Relaxed structures: P4132 Nb3Al2C(100) on Pbca HfO2(010)

1 cell of Nb3Al2C(100) on 2 of HfO2(010), with [010] along [10-1]; the film is strained by +4.1% and +0.6% in the plane and −1.4% along its normal. The learned potential PET-MAD placed the film on the substrate, for up to three pairs of terminations. DFT then relaxed up to 6 Å on each side of the interface, with the rest of the substrate held and the rest of the film rigid, and the same atoms of each slab alone.

The interface (14 Al, 7 C, 32 Hf, 21 Nb and 64 O atoms), relaxed in r2SCAN+rVV10:
138
Lattice="5.037 5.2138 0 -5.037 5.2138 0 0 0 44.8" pbc="T T F"
O -2.98 3.417 6.576
O 2.057 3.417 6.576
O -0.464 4.408 6.579
O -0.464 9.621 6.579
Hf -1.346 2.945 7.584
Hf -3.865 4.876 7.583
Hf 1.172 4.876 7.583
Hf -1.346 8.159 7.584
O -0.033 1.41 8.392
O -2.551 6.411 8.392
O 2.486 6.411 8.392
O -0.033 6.624 8.392
O -2.48 3.921 9.004
O 0.038 3.901 9.005
O 2.557 3.921 9.004
O 0.038 9.114 9.005
Hf 1.271 2.375 9.84
Hf -1.247 5.445 9.839
Hf 3.79 5.445 9.839
Hf 1.271 7.589 9.84
O 0.634 0.657 10.782
O -1.885 1.951 10.784
O 0.634 5.871 10.782
O -1.885 7.165 10.784
O 0.655 3.249 11.598
O -1.864 4.573 11.598
O 3.173 4.573 11.598
O 0.655 8.463 11.598
Hf -1.23 2.79 12.539
Hf -3.749 5.031 12.539
Hf 1.288 5.031 12.539
Hf -1.23 8.004 12.539
O -0.012 1.242 13.453
O -0.012 6.456 13.453
O -2.531 6.579 13.453
O 2.506 6.579 13.453
O -2.506 3.849 13.922
O 2.531 3.849 13.922
O 0.012 3.972 13.922
O 0.012 9.185 13.922
Hf 1.23 2.424 14.836
Hf -1.288 5.397 14.836
Hf 3.749 5.397 14.836
Hf 1.23 7.638 14.836
O -0.662 1.962 15.77
O -3.181 5.859 15.77
O 1.856 5.859 15.77
O -0.662 7.176 15.77
O 1.856 3.252 16.589
O -0.662 4.569 16.589
O 4.375 4.569 16.589
O 1.856 8.466 16.589
Hf -1.288 2.79 17.523
Hf -3.807 5.031 17.523
Hf 1.23 5.031 17.523
Hf -1.288 8.004 17.523
O 0.012 1.365 18.437
O -2.506 6.456 18.437
O 2.531 6.456 18.437
O 0.012 6.579 18.437
O -0.012 3.849 18.906
O -2.531 3.972 18.906
O 2.506 3.972 18.906
O -0.012 9.063 18.906
Hf 1.288 2.424 19.82
Hf -1.23 5.397 19.82
Hf 3.807 5.397 19.82
Hf 1.288 7.638 19.82
O -1.833 7.189 20.731
O -1.872 1.949 20.772
O -4.372 5.857 20.756
O 0.661 5.866 20.766
O 0.685 3.266 21.573
O -1.867 4.547 21.569
O 3.186 4.582 21.582
O 0.651 8.473 21.568
Hf -1.248 2.776 22.532
Hf -3.767 5 22.522
Hf 1.329 5.063 22.505
Hf -1.21 8.023 22.484
O -2.473 6.537 23.332
O 0.034 1.262 23.405
O 0.04 6.529 23.417
O 2.54 6.582 23.487
O 2.532 3.816 23.916
O -2.518 3.858 23.94
O 0.034 3.97 23.871
O -0.032 9.186 23.943
Hf 1.274 2.357 24.653
Hf -1.204 5.414 24.691
Hf 1.139 7.65 24.944
Hf 3.61 5.342 24.993
O 1.752 5.869 25.714
O -2.892 6.048 25.747
O -0.407 1.84 25.788
O -0.578 7.037 25.932
Al -0.353 3.174 27.043
Nb -4.351 5.366 27.047
C 3.737 4.85 27.247
Nb -1.575 5.688 27.544
Nb 1.679 5.108 27.706
Al -2.842 3.129 27.812
Nb -0.611 8.316 28.364
Al 1.586 2.292 28.701
C -0.057 6.11 28.939
Nb 4.005 6.121 29.146
Al -3.451 4.921 29.556
Nb -0.582 3.969 29.651
Nb 1.455 6.963 30.18
Al 2.329 4.087 30.403
C -1.475 2.277 30.819
Nb -1.429 6.565 30.771
Al -0.223 9.255 31.163
Nb 0.65 1.823 31.381
Nb -2.307 3.951 32.013
Al 0.534 4.837 32.173
C -2.703 6.12 32.541
Nb 3.174 6.125 32.536
Al 0.533 7.416 32.903
Nb 2.752 3.081 33.111
Nb -4.366 5.226 33.681
Al -0.181 2.981 33.914
C 3.579 4.761 34.265
Nb -1.429 5.684 34.298
Al -2.688 2.976 34.677
Nb 1.479 5.263 34.892
Nb -0.57 8.289 35.438
Al 1.627 2.198 35.633
Nb 4.066 6.092 35.936
C -0.088 6.138 36.119
Al -3.36 4.857 36.429
Nb -0.585 3.957 36.616
Nb 1.668 7.127 37.197
Al 2.214 4 37.469
Nb -1.478 6.685 37.528
C -1.342 2.197 37.671
Al -0.186 9.248 38.081
Nb 0.506 1.706 38.18

The strained slab of P4132 Nb3Al2C(100) alone (14 Al, 7 C and 21 Nb atoms), relaxed in r2SCAN+rVV10:
42
Lattice="5.037 5.2138 0 -5.037 5.2138 0 0 0 25.6" pbc="T T F"
Nb -4.452 5.338 7.137
Al -0.2 2.988 7.224
C 3.763 4.885 7.626
Nb -1.441 5.567 7.841
Al -2.828 3.021 7.873
Nb 1.735 5.023 8.165
Nb -0.609 8.295 8.704
Al 1.685 2.192 8.898
C -0.024 6.108 9.198
Nb 4.102 6.154 9.393
Al -3.392 4.852 9.706
Nb -0.524 3.935 9.898
Nb 1.512 6.944 10.441
Al 2.378 4.031 10.673
Nb -1.387 6.545 11.027
C -1.431 2.272 11.072
Al -0.146 9.252 11.415
Nb 0.71 1.792 11.636
Nb -2.266 3.939 12.269
Al 0.575 4.826 12.433
C -2.661 6.109 12.8
Nb 3.215 6.114 12.796
Al 0.574 7.405 13.163
Nb 2.793 3.07 13.371
Nb -4.324 5.215 13.941
Al -0.139 2.969 14.174
C 3.62 4.75 14.525
Nb -1.388 5.673 14.557
Al -2.646 2.965 14.936
Nb 1.52 5.252 15.152
Nb -0.529 8.278 15.697
Al 1.669 2.187 15.892
Nb 4.108 6.081 16.196
C -0.047 6.127 16.378
Al -3.319 4.846 16.688
Nb -0.544 3.946 16.876
Nb 1.709 7.116 17.457
Al 2.256 3.989 17.729
Nb -1.437 6.674 17.787
C -1.301 2.186 17.93
Al -0.145 9.237 18.34
Nb 0.547 1.695 18.44

The interface (14 Al, 7 C, 32 Hf, 21 Nb and 64 O atoms), relaxed in r2SCAN+rVV10:
138
Lattice="5.037 5.2138 0 -5.037 5.2138 0 0 0 46.08" pbc="T T F"
O -2.98 3.417 7.067
O 2.057 3.417 7.067
O -0.464 4.408 7.07
O -0.464 9.621 7.07
Hf -1.346 2.945 8.076
Hf -3.865 4.876 8.075
Hf 1.172 4.876 8.075
Hf -1.346 8.159 8.076
O -0.033 1.41 8.883
O -2.551 6.411 8.883
O 2.486 6.411 8.883
O -0.033 6.624 8.883
O -2.48 3.921 9.496
O 0.038 3.901 9.496
O 2.557 3.921 9.496
O 0.038 9.114 9.496
Hf 1.271 2.375 10.331
Hf -1.247 5.445 10.331
Hf 3.79 5.445 10.331
Hf 1.271 7.589 10.331
O 0.634 0.657 11.274
O -1.885 1.951 11.275
O 0.634 5.871 11.274
O -1.885 7.165 11.275
O 0.655 3.249 12.089
O -1.864 4.573 12.089
O 3.173 4.573 12.089
O 0.655 8.463 12.089
Hf -1.23 2.79 13.03
Hf -3.749 5.031 13.03
Hf 1.288 5.031 13.03
Hf -1.23 8.004 13.03
O -0.012 1.242 13.944
O -0.012 6.456 13.944
O -2.531 6.579 13.944
O 2.506 6.579 13.944
O -2.506 3.849 14.413
O 2.531 3.849 14.413
O 0.012 3.972 14.413
O 0.012 9.185 14.413
Hf 1.23 2.424 15.327
Hf -1.288 5.397 15.327
Hf 3.749 5.397 15.327
Hf 1.23 7.638 15.327
O -0.662 1.962 16.261
O -3.181 5.859 16.261
O 1.856 5.859 16.261
O -0.662 7.176 16.261
O 1.856 3.252 17.08
O -0.662 4.569 17.08
O 4.375 4.569 17.08
O 1.856 8.466 17.08
Hf -1.288 2.79 18.014
Hf -3.807 5.031 18.014
Hf 1.23 5.031 18.014
Hf -1.288 8.004 18.014
O 0.012 1.365 18.928
O -2.506 6.456 18.928
O 2.531 6.456 18.928
O 0.012 6.579 18.928
O -0.012 3.849 19.397
O -2.531 3.972 19.397
O 2.506 3.972 19.397
O -0.012 9.063 19.397
Hf 1.288 2.424 20.311
Hf -1.23 5.397 20.311
Hf 3.807 5.397 20.311
Hf 1.288 7.638 20.311
O 0.681 5.846 21.241
O -4.385 5.868 21.243
O -1.854 7.18 21.245
O -1.861 1.955 21.262
O -1.846 4.556 22.04
O 0.646 8.483 22.038
O 0.669 3.241 22.095
O 3.168 4.568 22.077
Hf -1.217 2.77 23
Hf -3.748 5.027 22.981
Hf 1.288 5.033 23.013
Hf -1.229 8.022 23.006
O 0.027 6.496 23.841
O 0.019 1.251 23.936
O -2.505 6.574 23.875
O 2.537 6.507 23.952
O -2.519 3.826 24.288
O 0.013 9.19 24.378
O 2.521 3.835 24.502
O 0.001 3.997 24.459
Hf 1.284 7.624 25.199
Hf 1.213 2.353 25.263
Hf -1.361 5.413 25.312
Hf 3.789 5.335 25.445
O -0.685 2.012 26.207
O -3.208 5.852 26.153
O -0.444 7.008 26.21
O 1.987 6.167 26.545
C 4.429 4.651 27.405
Nb -0.592 3.555 27.572
Al 0.413 6.379 27.677
Nb -3.571 4.515 27.757
Nb 3.513 6.376 28.268
Al 1.437 2.101 28.668
C -2.048 3.435 28.983
Nb -1.093 8.7 29.12
Al 1.276 4.652 29.471
Nb -1.511 5.631 29.634
Nb 1.368 7.726 30.111
Al -4.461 5.476 30.375
Nb -0.702 2.943 30.742
C -0.693 7.305 30.809
Al 3.102 5.485 31.118
Nb 2.223 2.504 31.341
Nb 0.159 5.589 31.956
Al -2.674 4.693 32.134
C 0.57 3.414 32.496
Nb -0.281 8.632 32.51
Al 2.355 7.341 32.868
Nb 0.132 1.243 33.077
Nb 2.211 4.318 33.681
Al -1.975 6.593 33.852
Nb -0.71 3.852 34.237
C 4.317 4.742 34.252
Al 0.541 6.593 34.639
Nb -3.657 4.3 34.823
Nb 3.465 6.44 35.432
Al 1.247 2.11 35.629
C -2.004 3.406 35.982
Nb -1.178 8.621 35.995
Al 1.226 4.663 36.369
Nb -1.579 5.587 36.51
Nb 1.33 7.783 37.187
Al -4.503 5.483 37.442
Nb -0.682 2.942 37.563
C -0.729 7.33 37.788
Nb 2.313 2.458 38.23
Al 2.885 5.549 38.154
Nb 0.012 5.572 38.732
Al -2.525 4.583 38.974

The strained slab of P4132 Nb3Al2C(100) alone (14 Al, 7 C and 21 Nb atoms), relaxed in r2SCAN+rVV10:
42
Lattice="5.037 5.2138 0 -5.037 5.2138 0 0 0 25.6" pbc="T T F"
Nb -0.524 3.893 7.11
Al 0.543 6.639 7.237
Nb -3.492 4.033 7.359
C -0.024 0.033 7.755
Nb 3.44 6.522 7.946
Al 1.247 1.913 7.985
C -1.886 3.397 8.569
Nb -0.996 8.64 8.682
Al 1.388 4.626 8.871
Nb -1.494 5.564 9.05
Nb 1.52 7.729 9.777
Al -4.407 5.431 9.875
Nb -0.595 2.938 10.287
C -0.607 7.245 10.264
Al 3.137 5.449 10.655
Nb 2.285 2.465 10.823
Nb 0.215 5.591 11.461
Al -2.586 4.682 11.657
C 0.692 3.412 12.02
Nb -0.211 8.644 11.998
Al 2.448 7.326 12.388
Nb 0.224 1.228 12.597
Nb 2.303 4.304 13.201
Al -1.883 6.578 13.372
Nb -0.618 3.838 13.757
C 4.409 4.727 13.771
Al 0.634 6.578 14.159
Nb -3.565 4.285 14.343
Nb 3.557 6.425 14.952
Al 1.34 2.095 15.149
C -1.911 3.391 15.502
Nb -1.085 8.606 15.515
Al 1.319 4.648 15.889
Nb -1.487 5.573 16.03
Nb 1.422 7.768 16.707
Al -4.411 5.468 16.962
Nb -0.59 2.927 17.083
C -0.636 7.315 17.308
Al 2.978 5.534 17.674
Nb -2.631 7.657 17.75
Nb 0.104 5.557 18.252
Al -2.433 4.568 18.494

The interface (14 Al, 7 C, 32 Hf, 21 Nb and 64 O atoms), relaxed in r2SCAN+rVV10:
138
Lattice="5.037 5.2138 0 -5.037 5.2138 0 0 0 46.08" pbc="T T F"
O -2.98 3.417 7.137
O 2.057 3.417 7.137
O -0.464 4.408 7.14
O -0.464 9.621 7.14
Hf -1.346 2.945 8.145
Hf -3.865 4.876 8.144
Hf 1.172 4.876 8.144
Hf -1.346 8.159 8.145
O -0.033 1.41 8.953
O -2.551 6.411 8.952
O 2.486 6.411 8.952
O -0.033 6.624 8.953
O -2.48 3.921 9.565
O 0.038 3.901 9.566
O 2.557 3.921 9.565
O 0.038 9.114 9.566
Hf 1.271 2.375 10.401
Hf -1.247 5.445 10.4
Hf 3.79 5.445 10.4
Hf 1.271 7.589 10.401
O 0.634 0.657 11.343
O -1.885 1.951 11.345
O 0.634 5.871 11.343
O -1.885 7.165 11.345
O 0.655 3.249 12.159
O -1.864 4.573 12.159
O 3.173 4.573 12.159
O 0.655 8.463 12.159
Hf -1.23 2.79 13.1
Hf -3.749 5.031 13.1
Hf 1.288 5.031 13.1
Hf -1.23 8.004 13.1
O -0.012 1.242 14.014
O -0.012 6.456 14.014
O -2.531 6.579 14.014
O 2.506 6.579 14.014
O -2.506 3.849 14.483
O 2.531 3.849 14.483
O 0.012 3.972 14.483
O 0.012 9.185 14.483
Hf 1.23 2.424 15.397
Hf -1.288 5.397 15.397
Hf 3.749 5.397 15.397
Hf 1.23 7.638 15.397
O -0.662 1.962 16.33
O -3.181 5.859 16.33
O 1.856 5.859 16.33
O -0.662 7.176 16.33
O 1.856 3.252 17.15
O -0.662 4.569 17.15
O 4.375 4.569 17.15
O 1.856 8.466 17.15
Hf -1.288 2.79 18.084
Hf -3.807 5.031 18.084
Hf 1.23 5.031 18.084
Hf -1.288 8.004 18.084
O 0.012 1.365 18.998
O -2.506 6.456 18.998
O 2.531 6.456 18.998
O 0.012 6.579 18.998
O -0.012 3.849 19.466
O -2.531 3.972 19.466
O 2.506 3.972 19.466
O -0.012 9.063 19.466
Hf 1.288 2.424 20.381
Hf -1.23 5.397 20.381
Hf 3.807 5.397 20.381
Hf 1.288 7.638 20.381
O -1.838 1.975 21.308
O -4.358 5.852 21.311
O 0.646 5.866 21.322
O -1.88 7.162 21.33
O 0.643 3.265 22.117
O 3.175 4.557 22.123
O 0.669 8.473 22.142
O -1.851 4.575 22.151
Hf -1.202 2.82 23.087
Hf -3.725 5.045 23.074
Hf 1.264 4.996 23.071
Hf -1.238 7.982 23.055
O 0.033 1.276 23.933
O 2.531 6.576 23.881
O 0.021 6.503 23.975
O -2.475 6.491 24.075
O 2.486 3.755 24.376
O -0.001 4.001 24.51
O 0.012 9.202 24.454
O -2.487 3.863 24.572
Hf 3.673 5.357 25.234
Hf 1.258 7.598 25.263
Hf 1.241 2.34 25.482
Hf -1.221 5.487 25.505
O 1.762 5.804 26.085
O -0.593 1.685 26.278
O -0.45 7.278 26.331
O -2.845 6.162 26.583
Al -0.978 8.604 27.483
Nb 1.606 4.546 27.729
Nb -0.677 1.177 28.255
Al -1.262 4.256 28.377
Nb -2.837 6.859 28.763
C 2.373 6.078 28.909
Al -3.995 4.175 29.114
Nb 0.226 6.561 29.378
Nb 3.214 4.213 30.04
Al 0.373 3.377 30.137
C -1.524 7.306 30.51
Nb 2.78 7.357 30.579
Al 0.341 0.815 30.905
Nb -1.871 5.183 31.033
Nb 0.199 8.211 31.728
Al 1.034 5.301 31.892
Nb 2.289 2.565 32.287
C -2.748 3.5 32.272
Al 3.552 5.32 32.668
Nb -0.625 3.043 32.86
Nb -3.597 5.181 33.454
Al -0.776 6.065 33.661
C 1.024 2.134 34.029
Nb 1.863 7.353 34.024
Al -0.776 8.638 34.373
Nb 1.449 4.303 34.58
Nb -0.617 1.209 35.221
Al -1.467 4.188 35.37
C 2.302 6.004 35.743
Nb -2.74 6.88 35.747
Al -3.988 4.185 36.166
Nb 0.194 6.414 36.288
Nb 3.133 4.311 36.954
Al 0.279 3.416 37.161
C -1.445 7.372 37.423
Nb 2.666 7.383 37.386
Al 0.365 0.681 38.03
Nb -1.79 5.304 38.139
C -3.364 3.978 38.284
Nb 0.119 7.936 38.72
Al 1.165 5.354 38.838
Nb 2.212 2.603 38.942

The strained slab of P4132 Nb3Al2C(100) alone (14 Al, 7 C and 21 Nb atoms), relaxed in r2SCAN+rVV10:
42
Lattice="5.037 5.2138 0 -5.037 5.2138 0 0 0 25.6" pbc="T T F"
Al -0.933 8.551 7.076
Nb 1.587 4.201 7.367
Nb -0.715 1.107 7.84
Al -1.288 4.179 7.914
C 2.336 5.994 8.279
Nb -2.76 6.863 8.498
Al -3.96 4.151 8.649
Nb 0.268 6.397 8.901
Nb 3.139 4.295 9.626
Al 0.35 3.343 9.714
C -1.44 7.345 10.05
Nb 2.746 7.302 10.074
Al 0.34 0.785 10.451
Nb -1.831 5.14 10.614
Nb 0.205 8.174 11.266
Al 1.031 5.262 11.447
Nb 2.294 2.521 11.832
C -2.74 3.446 11.808
Al 3.552 5.283 12.235
Nb -0.631 2.991 12.399
Nb -3.599 5.137 13.006
Al -0.779 6.021 13.214
C 1.022 2.091 13.582
Nb 1.861 7.309 13.577
Al -0.778 8.595 13.926
Nb 1.447 4.26 14.133
Nb -0.619 1.166 14.774
Al -1.469 4.144 14.923
C 2.299 5.96 15.296
Nb -2.742 6.837 15.3
Al -3.99 4.141 15.719
Nb 0.192 6.37 15.841
Nb 3.131 4.268 16.507
Al 0.276 3.372 16.714
Nb 2.664 7.339 16.939
C -1.447 7.329 16.976
Al 0.362 0.637 17.582
Nb -1.792 5.261 17.692
C -3.366 3.935 17.837
Nb 0.116 7.892 18.273
Al 1.162 5.31 18.39
Nb 2.21 2.56 18.494
